Relaxed point defects in TlIn3Dy4Se8 (R-3m)

Each is one defect in a periodic cell, named by the atoms that it adds and removes. Nearby atoms may have rearranged, and its site needn't be the most stable one. Unless it was free, the lattice is the bulk crystal's, which may come from another functional.

One interstitial H atom (Dy28HIn21Se56Tl7, charge +1), relaxed in r2SCAN+rVV10:
113
Lattice="2.0504 -10.6543 0 -8.2017 -7.1028 0 -4.1008 2.3676 -30.7324" pbc="T T T"
Tl -8.201 -11.838 -30.726
Tl -10.254 -8.289 -30.724
Tl -6.152 -8.286 -30.723
Tl -2.052 -8.288 -30.724
Tl -8.202 -4.734 -30.724
Tl -4.102 -4.734 -30.725
Tl -6.155 -1.186 -30.724
Se -10.254 -10.652 -28.462
Se -6.155 -10.651 -28.462
Se -8.204 -7.101 -28.463
Se -4.103 -7.1 -28.462
Se -10.254 -3.549 -28.463
Se -6.153 -3.549 -28.463
Se -4.103 0.001 -28.464
Dy -8.203 -9.471 -26.876
Dy -4.101 -9.471 -26.877
Dy -10.253 -5.92 -26.878
Dy -6.152 -5.919 -26.877
Dy -2.051 -5.92 -26.878
Dy -8.202 -2.368 -26.877
Dy -4.102 -2.368 -26.876
Se -8.201 -11.842 -25.264
Se -10.252 -8.289 -25.264
Se -6.151 -8.288 -25.265
Se -2.05 -8.29 -25.265
Se -8.203 -4.738 -25.264
Se -4.1 -4.739 -25.265
Se -6.151 -1.186 -25.264
In -8.205 -14.207 -23.08
In -6.151 -10.652 -23.079
In -8.204 -7.099 -23.083
In -4.102 -7.104 -23.074
In -6.151 -3.55 -23.075
In -2.054 -3.553 -23.081
In -4.103 0.002 -23.076
Se -6.15 -13.02 -20.823
Se -8.203 -9.466 -20.819
Se -4.105 -9.473 -20.814
Se -10.252 -5.918 -20.813
Se -6.154 -5.916 -20.819
Se -2.055 -5.915 -20.814
Se -4.098 -2.368 -20.816
Dy -4.101 -11.853 -19.23
Dy -8.199 -11.841 -19.25
Dy -10.247 -8.281 -19.238
Dy -6.154 -8.285 -19.237
Dy -2.054 -8.29 -19.24
Dy -8.191 -4.733 -19.227
Dy -4.114 -4.731 -19.229
Se -8.205 -14.204 -17.613
Se -6.152 -10.655 -17.609
Se -2.048 -10.662 -17.605
Se -8.201 -7.105 -17.611
Se -4.099 -7.108 -17.601
Se -6.152 -3.556 -17.603
Se -2.041 -3.554 -17.61
In -2.001 -5.787 -15.665
In -4.179 -9.571 -15.624
In -10.195 -5.953 -15.527
In -6.156 -13.056 -15.325
In -8.187 -9.438 -15.313
In -6.136 -5.906 -15.337
In -4.121 -2.379 -15.322
H -2.976 -7.6 -13.832
Se -4.105 -11.857 -13.13
Se -8.195 -11.822 -13.136
Se -6.117 -8.256 -13.114
Se -1.932 -8.347 -13.077
Se -4.101 -4.788 -13.108
Se -8.223 -4.713 -13.124
Se -2.085 -1.183 -13.134
Dy -6.149 -10.627 -11.528
Dy -8.233 -7.101 -11.539
Dy -6.154 -3.573 -11.525
Dy -2.045 -3.565 -11.529
Dy -8.118 -14.109 -11.445
Dy -2.095 -10.782 -11.446
Dy -4.155 -7.076 -11.397
Se -0.049 -9.449 -9.99
Se -6.107 -12.989 -9.89
Se -8.211 -9.463 -9.935
Se -4.1 -9.486 -9.901
Se -6.189 -5.925 -9.889
Se -2.038 -5.913 -9.899
Se -4.103 -2.424 -9.89
In -8.201 -11.814 -7.655
In -6.171 -8.307 -7.651
In -2.042 -8.293 -7.652
In -2.046 -1.167 -7.653
In -6.187 -15.394 -7.626
In -4.095 -11.831 -7.616
In -4.108 -4.755 -7.622
Se -4.113 -14.208 -5.473
Se -6.151 -10.652 -5.458
Se -2.051 -10.649 -5.459
Se -8.207 -7.099 -5.463
Se -4.105 -7.106 -5.466
Se -0.003 -7.097 -5.462
Se -2.055 -3.54 -5.475
Dy -2.055 -13.02 -3.851
Dy -2.054 -5.917 -3.854
Dy -6.156 -13.022 -3.844
Dy -4.101 -9.47 -3.843
Dy -0.003 -9.467 -3.842
Dy -6.153 -5.921 -3.849
Dy -0.003 -2.366 -3.846
Se -6.15 -15.393 -2.264
Se -4.101 -11.842 -2.264
Se -0.003 -11.843 -2.267
Se -6.153 -8.289 -2.264
Se -2.051 -8.283 -2.264
Se -4.101 -4.737 -2.272
Se -0.005 -4.736 -2.267
